Relaxed structures: amorphous Ti60Si25Zr15 oxide

A learned potential made each cell by melting and quenching, and DFT then relaxed it at 0 K.

A cell of the glass, with its volume free (O66Si8Ti20Zr5), relaxed in r2SCAN+rVV10:
99
Lattice="10.6365 0 0 0 10.6365 0 0 0 10.6365" pbc="T T T"
O 0.184 5.799 0.158
Ti 0.773 1.656 0.434
O 5.322 5.593 0.51
Si 7.516 0.539 0.648
O 2.815 4.628 0.722
O 8.465 9.863 0.706
O 10.431 3.243 0.833
O 1.893 0.254 1.078
O 8.251 1.891 1.153
O 9.129 7.501 1.167
Si 9.824 6.04 1.407
O 8.652 4.893 1.513
O 6.338 8.004 1.482
Si 4.733 0.232 1.564
O 4.057 9.377 1.668
O 6.351 0.216 1.774
Ti 4.024 5.283 1.942
Ti 6.704 4.446 2.002
O 5.107 3.364 2.186
O 3.318 6.883 2.159
O 0.234 1.43 2.342
Ti 9.546 2.729 2.553
O 0.217 6.204 2.64
Zr 7.937 8.563 2.574
O 3.909 1.09 2.673
O 5.852 5.6 2.922
O 9.7 9.512 3.145
Zr 1.808 0.404 3.178
O 7.634 3.311 3.27
O 2.986 4.331 3.332
Ti 3.66 8.279 3.355
Ti 1.183 5.029 3.575
O 2.139 9.114 3.604
Ti 4.071 2.824 3.681
O 10.56 3.736 3.652
O 8.144 6.956 3.754
O 8.88 1.342 3.958
O 4.895 9.446 4.255
O 2.445 1.99 4.385
Si 7.616 2.231 4.508
O 6.312 1.268 4.623
O 3.869 6.98 4.64
O 7.56 9.332 4.606
Ti 9.589 10.23 4.765
O 0.624 0.366 4.942
O 1.345 5.758 5.146
O 4.826 3.256 5.258
Ti 6.1 10.203 5.27
Ti 8.117 7.21 5.522
O 9.787 8.305 5.689
O 7.93 3.056 5.826
Si 4.39 6.81 6.123
Ti 1.871 1.397 6.158
O 6.023 7.091 6.219
O 3.014 10.602 6.236
O 8.647 5.704 6.265
O 8.863 0.252 6.452
O 0.048 3.706 6.527
O 3.81 5.427 6.77
O 2.678 2.992 6.891
Zr 1.725 4.854 6.857
Ti 9.001 3.99 6.952
Ti 4.652 3.363 7.093
O 3.83 8.061 7.052
O 5.899 9.934 7.143
Si 2.858 9.355 7.281
O 8.058 8.128 7.403
O 1.32 8.892 7.398
O 0.691 1.114 7.489
Ti 10.254 8.183 7.477
O 6.176 4.204 7.706
O 0.495 6.408 7.67
Ti 6.39 8.155 7.849
O 5.012 1.707 7.851
Ti 9.625 0.787 7.964
O 8.713 2.435 8.197
O 9.713 9.64 8.692
O 3.391 10.017 8.683
Ti 5.369 0.282 8.896
O 9.439 4.699 8.872
O 1.509 4.788 9.003
O 6.184 6.597 9.038
O 4.048 4.026 9.11
Si 10.623 5.816 9.181
O 9.678 7.28 9.213
Ti 5.802 4.772 9.399
O 5.951 9.028 9.483
O 6.953 0.845 9.785
Si 2.613 3.963 9.923
O 10.069 1.226 9.956
O 2.081 2.45 10.071
Zr 8.835 3.095 10.109
O 3.7 7.674 10.256
O 6.941 3.807 10.434
Ti 9.771 8.75 10.373
O 4.429 0.509 10.617
Ti 5.452 7.509 10.623
O 0.867 8.784 10.604
Zr 2.794 9.403 10.552

A cell of the glass, with its volume free (O68Si9Ti20Zr5), relaxed in r2SCAN+rVV10:
102
Lattice="11.0202 0 0 0 11.0202 0 0 0 11.0202" pbc="T T T"
O 4.99 2.754 0.246
Zr 8.454 0.394 0.35
Ti 5.05 0.857 0.334
Ti 10.31 3.922 0.294
O 8.052 6.945 0.28
Ti 6.781 3.246 0.502
O 2.921 6.745 0.722
Si 9.139 8.117 0.671
O 0.096 5.46 0.792
Zr 0.937 7.208 0.897
O 8.416 9.508 0.862
O 8.802 3.238 1.201
Ti 4.048 8.171 1.426
O 3.716 0.681 1.454
Ti 6.795 5.955 1.484
O 6.638 1.353 1.569
O 0.238 2.771 1.582
Ti 2.183 1.805 1.705
O 5.341 6.922 1.691
O 9.285 0.666 2.136
O 9.959 7.766 2.064
O 6.531 4.185 2.234
O 2.237 8.427 2.325
O 1.322 0.498 2.529
Ti 9.795 2.252 2.687
O 4.873 9.273 2.7
O 2.948 3.019 2.879
O 8.025 5.994 2.857
Si 6.577 1.381 3.25
O 7.249 8.355 3.526
O 7.834 2.329 3.654
Ti 7.763 4.323 3.746
Ti 8.923 7.68 3.704
O 5.188 1.982 3.796
O 9.683 3.947 3.788
Si 6.057 9.41 3.821
O 6.709 10.894 3.762
O 0.858 6.996 3.917
Si 1.888 8.274 3.912
Si 3.753 2.585 4.248
O 10.758 1.728 4.328
Ti 1.188 0.517 4.354
O 1.097 9.598 4.417
O 9.713 8.896 4.726
O 2.729 1.367 4.777
O 9.488 6.329 4.895
O 3.059 7.951 4.964
O 6.759 4.565 5.15
Si 0.035 6.449 5.23
O 5.506 9.145 5.333
Ti 10.527 3.411 5.373
O 3.997 3.633 5.46
O 0.669 5.001 5.624
Ti 10.81 9.47 6.12
O 0.936 0.069 6.243
Ti 4.384 8.063 6.24
O 1.001 2.756 6.386
O 5.097 6.469 6.422
O 9.273 3.64 6.535
O 0.272 7.503 6.456
Zr 5.446 4.504 6.695
O 9.427 10.497 6.675
O 3.753 1.019 7.047
O 6.593 2.524 7.124
Ti 1.939 1.375 7.178
Ti 1.505 4.446 7.437
Ti 5.261 1.419 7.903
O 2.895 5.461 7.964
O 4.025 8.653 7.992
O 6.282 10.924 8.011
O 7.014 4.994 8.112
O 0.031 9.296 8.07
O 9.431 1.59 8.206
Zr 8.228 3.125 8.24
O 0.246 5.309 8.264
O 2.222 2.874 8.414
Ti 9.965 10.917 8.35
O 4.733 3.332 8.456
O 8.917 7.072 8.633
Zr 10.869 7.342 8.615
O 0.887 0.721 8.659
O 6.394 8.544 9.186
Si 6.9 10.084 9.223
O 8.506 10.245 9.348
Si 4.788 8.251 9.369
Ti 7.841 5.903 9.47
O 4.362 1.048 9.622
O 4.705 6.649 9.617
Ti 3.561 2.883 9.753
O 8.999 4.553 9.773
Ti 3.022 5.988 9.848
O 0.004 3.029 9.925
O 1.5 7.114 9.856
Si 0.574 1.52 10.054
O 7.516 2.193 10.145
O 10.391 0.566 10.605
O 2.951 4.368 10.594
O 10.429 8.078 10.68
O 6.449 10.728 10.662
O 2.003 1.716 10.83
O 4.26 8.96 10.766
O 6.632 4.945 10.872

A cell of the glass, with its volume free (O66Si8Ti20Zr5), relaxed in r2SCAN+rVV10:
99
Lattice="10.4673 0 0 0 10.4673 0 0 0 10.4673" pbc="T T T"
Ti 5.748 0.524 0.012
Zr 1.238 6.067 0.081
O 2.206 9.994 0.08
Si 2.668 1.158 0.337
O 8.526 5.102 0.281
O 7.224 8.195 0.508
O 3.135 5.223 0.627
O 0.282 7.851 0.583
O 4.227 1.251 0.722
Si 3.127 8.739 0.709
O 4.716 9.188 0.744
O 5.21 6.533 0.913
O 9.536 10.292 0.874
O 7.063 0.713 1.072
Zr 6.86 5.199 1.292
O 1.678 1.657 1.528
Ti 8.475 2.117 1.52
O 7.087 3.264 1.946
Ti 1.013 3.618 1.868
O 2.674 7.753 1.929
Ti 5.886 8.117 1.929
O 1.086 5.427 2.049
O 9.742 3.199 2.19
Zr 3.671 5.737 2.483
Ti 8.916 9.861 2.503
O 7.166 6.85 2.64
O 2.907 10.106 2.556
O 2.939 3.712 2.748
O 5.428 4.772 2.842
O 6.583 9.478 3.03
O 0.192 10.096 3.17
O 8.51 0.973 3.285
O 5.491 1.431 3.345
O 4.629 7.625 3.27
Ti 1.691 0.862 3.399
Ti 6.011 3.142 3.657
O 9.047 8.305 3.715
Ti 3.076 8.729 3.686
O 1.011 2.594 3.777
O 8.799 5.557 3.958
Si 8.068 6.99 4.01
Si 5.75 0 4.059
O 1.469 7.6 4.225
O 2.964 5.516 4.411
Ti 2.521 3.418 4.498
O 3.019 1.58 4.591
O 4.405 9.779 4.673
O 7.475 3.124 4.757
Ti 0.114 9.043 4.88
O 1.895 9.9 4.916
O 4.709 3.488 4.986
Si 1.71 6.253 5.131
O 0.685 4.992 5.2
O 6.765 0.309 5.296
Ti 8.387 1.47 5.281
Ti 9.331 4.455 5.337
O 7.25 7.25 5.369
O 9.879 0.095 5.721
O 9.713 2.628 5.73
O 5.029 5.863 6.093
O 10.124 7.831 6.109
Ti 3.108 0.422 6.235
Si 4.462 4.38 6.323
O 2.87 3.948 6.513
O 2.218 6.785 6.558
O 8.905 5.403 6.711
Ti 6.068 7.232 6.813
O 5.82 8.977 6.814
O 4.712 1.021 6.907
O 1.726 1.492 6.923
O 8.03 1.155 7.138
Ti 6.324 0.259 7.237
Ti 10.356 1.252 7.313
O 2.998 9.389 7.349
O 5.135 3.81 7.674
Zr 9.563 7.051 7.831
Ti 2.673 7.767 7.992
O 10.416 3.012 8.115
O 4.63 7.028 8.334
O 7.321 7.228 8.319
Zr 1.862 3.481 8.373
O 7.693 3.846 8.457
O 0.901 7.988 8.572
O 0.133 0.235 8.693
Si 6.192 3.43 8.828
O 2.642 5.347 8.819
O 10.358 5.592 8.95
O 6.527 9.807 9.047
O 6.034 1.849 9.146
O 8.996 8.715 9.092
Si 7.419 8.487 9.42
O 2.553 2.012 9.452
Ti 9.236 3.954 9.455
Ti 4.284 5.869 9.731
O 5.701 4.474 10.033
O 2.953 7.581 10.005
Ti 0.092 9.316 10.056
O 8.925 2.359 10.283
O 0.848 3.908 10.453

A cell of the glass, with its volume free (O66Si8Ti20Zr5), relaxed in r2SCAN+rVV10:
99
Lattice="10.7684 0 0 0 10.7684 0 0 0 10.7684" pbc="T T T"
O 10.628 4.813 0.036
O 8.142 9.718 0.053
O 4.538 4.348 0.265
Zr 2.714 0.635 0.458
Si 9.534 5.954 0.598
O 2.269 9.218 0.559
O 0.977 1.565 0.737
O 9.021 1.793 0.661
O 6.359 0.531 0.97
Ti 1.409 5.843 1.075
O 10.683 6.916 1.23
O 4.201 1.946 1.296
O 6.626 3.33 1.505
Si 4.972 3.392 1.465
O 4.507 8.114 1.499
Si 8.34 9.545 1.676
O 8.583 5.401 1.774
Ti 7.729 1.832 1.893
O 9.927 9.395 1.946
O 1.805 4.329 1.968
O 7.32 8.383 2.108
Ti 2.8 8.729 2.232
Ti 5.129 0.436 2.397
O 3.366 10.582 2.36
O 2.177 6.895 2.495
O 8.092 0.056 2.734
O 4.619 3.971 2.936
Ti 5.71 7.929 3.007
O 6.063 6.212 3.143
O 8.648 2.746 3.205
Zr 7.475 4.805 3.293
O 6 1.665 3.369
O 1.179 8.976 3.448
Si 10.513 9.739 3.434
O 5.811 9.908 3.594
Zr 2.68 4.053 3.739
O 10.75 0.557 3.757
O 3.87 8.317 4.003
O 10.327 6.821 4.063
O 3.368 2.03 4.159
Ti 1.299 7.083 4.236
O 9.367 9.209 4.541
Ti 9.502 1.749 4.59
Ti 7.43 9.919 4.599
Ti 5.187 2.663 4.787
O 1.171 3.1 4.758
O 1.976 5.563 4.814
O 6.759 3.637 4.914
O 7.088 8.123 4.866
O 8.249 5.641 5.018
O 2.539 10.339 5.135
O 8.133 0.923 5.316
Ti 2.008 1.244 5.253
O 4.123 4.129 5.436
Ti 9.07 7.317 5.351
Si 3.339 8.965 5.432
O 9.544 3.435 5.59
O 2.112 7.935 5.881
Si 0.279 3.134 6.144
O 0.16 1.486 6.16
O 4.955 6.809 6.157
O 5.387 1.714 6.331
O 6.92 10.033 6.413
Ti 7.808 4.313 6.546
O 4.421 9.29 6.548
O 10.412 7.256 6.62
O 2.739 1.741 6.788
Ti 4.522 5.23 6.799
Zr 6.085 8.226 7.03
O 7.947 7.301 7.149
Ti 6.99 1.071 7.207
O 6.315 4.905 7.245
O 7.774 2.619 7.358
O 0.822 3.99 7.364
Ti 1.661 7.134 7.632
O 2.909 5.819 7.762
O 9.063 4.942 7.93
Ti 3.996 2 8.07
O 4.207 3.796 8.339
Ti 9.336 7.05 8.355
O 2.52 8.339 8.631
O 7.885 0.159 8.741
O 5.625 1.061 8.692
O 9.579 8.817 8.705
Ti 10.539 4.425 8.841
O 0.389 6.316 8.765
O 5.863 8.914 9.05
O 4.931 6.584 9.271
O 10.397 2.689 9.37
O 3.008 1.516 9.458
Si 9.071 10.092 9.487
Ti 3.875 5.231 9.608
O 10.358 0.167 9.895
Ti 6.164 10.54 9.908
O 8.766 6.577 10.084
Zr 3.915 8.275 10.08
O 4.403 10.264 10.469
Si 10.419 1.642 10.589
O 2.679 6.332 10.565

A cell of the glass, with its volume free (O68Si9Ti20Zr5), relaxed in r2SCAN+rVV10:
102
Lattice="11.0451 0 0 0 11.0451 0 0 0 11.0451" pbc="T T T"
O 2.08 7.217 0.014
O 8.372 9.838 0.028
O 5.83 10.816 0.006
O 0.554 1.636 0.129
O 2.235 10.125 0.246
O 5.721 3.145 0.408
Si 9.979 9.854 0.4
O 3.62 1.201 0.519
O 3.683 4.828 0.46
O 5.855 6.084 0.524
O 10.733 8.431 0.616
Zr 4.006 7.028 0.826
Ti 1.971 1.47 1.208
O 7.861 1.535 1.232
Ti 7.604 6.183 1.216
Ti 7.069 11.011 1.338
O 10.215 10.761 1.716
O 2.039 3.233 1.763
O 7.808 4.527 1.783
Si 3.219 4.271 1.931
Zr 6.724 2.877 2.172
O 2.781 5.787 2.451
O 8.143 7.327 2.484
O 4.848 7.744 2.472
O 5.816 0.866 2.612
O 1.894 0.639 2.846
O 7.843 10.144 2.818
O 4.439 3.711 2.907
Ti 9.514 10.592 3.35
O 1.248 7.974 3.829
O 4.731 9.873 3.935
Si 5.198 0.352 4.049
O 9.319 1.261 4.007
Si 5.013 8.287 3.978
Ti 2.185 6.409 4.089
O 6.957 2.949 4.186
O 9.732 8.813 4.197
Ti 8.203 7.432 4.31
O 3.956 1.329 4.441
O 0.331 10.511 4.398
O 2.139 2.865 4.537
Ti 1.889 0.8 4.603
O 8.032 5.643 4.57
O 0.942 5.368 4.709
O 6.465 7.978 4.656
Si 0.284 8.921 4.72
Ti 3.887 3.336 4.768
O 3.798 7.532 4.817
O 3.495 5.129 5.095
O 6.29 0.546 5.25
Si 9.828 1.95 5.355
O 9.86 3.583 5.378
O 0.354 1.663 5.663
Ti 6.837 2.187 5.758
O 2.598 10.559 5.779
O 9.436 7.08 5.883
Zr 0.949 3.746 6.028
Ti 8.929 5.211 6.091
O 5.192 3.07 6.169
O 0.65 8.617 6.299
O 8.691 1.479 6.471
Ti 3.918 6.54 6.496
O 7.558 4.108 6.674
O 2.688 3.396 7.026
O 10.826 5.225 7.092
O 5.36 5.68 7.123
O 3.967 8.258 7.29
O 2.356 6.215 7.36
Ti 2.332 9.73 7.359
Ti 5.99 4.055 7.632
Zr 10.569 7.395 7.597
O 6.811 2.155 7.951
O 0.243 2.93 7.986
O 8.671 6.094 7.977
O 1.188 10.848 7.994
Si 8.146 1.241 8.083
O 7.592 10.761 8.204
O 9.376 8.662 8.528
Si 2.852 3.263 8.637
O 1.547 8.316 8.78
Ti 10.959 4.491 8.857
O 3.811 10.159 8.863
O 9.379 1.414 9.048
O 4.428 3.699 8.96
O 6.479 8.287 8.977
Ti 4.692 8.373 9.022
O 2.398 1.864 9.219
Ti 2.142 6.434 9.24
Ti 7.92 9.35 9.241
Zr 0.373 1.163 9.265
O 1.899 4.479 9.345
O 6.798 4.762 9.316
O 0.195 6.328 9.294
Si 8.305 5.432 9.402
O 4.056 6.627 9.544
O 9.384 4.236 9.699
O 10.855 10.328 10.159
Ti 5.268 4.492 10.526
O 8.381 6.485 10.63
Ti 1.184 8.843 10.627
Ti 4.012 10.702 10.668
O 4.406 8.751 10.891

A cell of the glass, with its volume free (O66Si8Ti20Zr5), relaxed in r2SCAN+rVV10:
99
Lattice="10.8391 0 0 0 10.8391 0 0 0 10.8391" pbc="T T T"
O 8.857 9.506 0.089
O 3.763 5.978 0.169
O 1.09 5.791 0.472
O 1.858 1.302 0.607
Zr 3.714 7.989 0.86
O 2.824 9.909 0.862
Ti 10.758 2.106 1.106
O 9.742 3.608 1.139
O 3.971 3.739 1.079
O 0.104 10.242 1.249
O 5.26 1.419 1.306
Ti 2.484 5.142 1.457
O 1.31 3.503 1.729
O 9.161 1.188 1.892
O 7.201 9.718 1.902
Si 4.537 2.609 2.13
Ti 9.254 9.792 2.12
Ti 1.595 10.761 2.178
O 2.814 6.8 2.314
O 4.743 8.765 2.359
Si 9.434 4.362 2.54
O 6.929 7.258 2.451
O 7.868 4.734 2.593
O 9.69 8.22 2.732
Si 6.276 8.701 2.807
O 0.671 1.402 2.885
O 10.409 5.585 2.872
O 3.334 1.89 2.984
O 5.517 3.405 3.133
Ti 1.858 2.88 3.369
O 2.684 4.554 3.415
O 1.874 9.786 3.613
Ti 8.845 1.393 3.708
Ti 6.962 5.932 3.672
O 9.724 3.247 3.78
O 9.149 10.446 3.909
O 5.238 6.036 4.175
O 7.14 1.763 4.258
Zr 10.209 6.978 4.281
Zr 3.284 6.293 4.381
O 6.37 8.993 4.389
Si 6.216 3.052 4.558
O 1.37 7.179 4.63
O 8.197 6.605 4.949
O 3.644 8.292 5.011
O 7.107 4.303 5.131
O 4.45 0.179 5.295
O 1.343 2.688 5.259
Ti 1.612 8.959 5.269
O 10.545 8.741 5.429
O 9.61 1.481 5.477
Ti 5.003 9.333 5.531
O 5.02 2.869 5.627
Ti 10.298 3.214 5.734
O 10.147 5.159 5.651
O 1.061 0.097 5.979
O 2.957 5.413 6.185
Ti 8.333 5.165 6.298
Zr 9.753 10.392 6.32
O 7.767 9.997 6.378
Si 1.487 1.562 6.514
Ti 4.613 1.427 6.604
O 8.985 3.501 7.025
O 2.23 8.732 6.989
O 2.909 1.622 7.244
O 0.287 2.253 7.392
O 5.197 9.449 7.394
O 6.053 1.163 7.636
Ti 3.143 5.802 7.876
O 7.851 5.798 7.891
O 4.737 6.764 7.941
Ti 7.168 10.566 7.933
O 10.68 9.43 7.964
O 8.899 0.319 8.34
O 1.55 6.605 8.548
Ti 1.595 8.565 8.643
Ti 9.882 3.049 8.843
O 3.714 4.373 8.812
Ti 5.096 8.261 8.803
O 7.057 8.906 8.95
O 0.005 4.461 9.104
O 1.595 10.482 9.404
O 8.328 3.721 9.503
Si 7.913 5.299 9.484
O 3.359 8.472 9.543
Zr 10.301 10.314 9.735
O 4.035 0.674 9.908
Ti 0.103 6.282 9.933
O 5.601 2.848 9.998
O 0.3 8.181 10.04
O 6.403 5.469 10.076
O 6.594 0.304 10.185
O 10.371 1.628 10.158
Ti 4.835 4.515 10.242
O 9.083 6.197 10.175
Si 2.615 0.221 10.516
Si 5.393 1.359 10.519
O 5.553 8.294 10.758
Ti 7.045 9.454 10.754
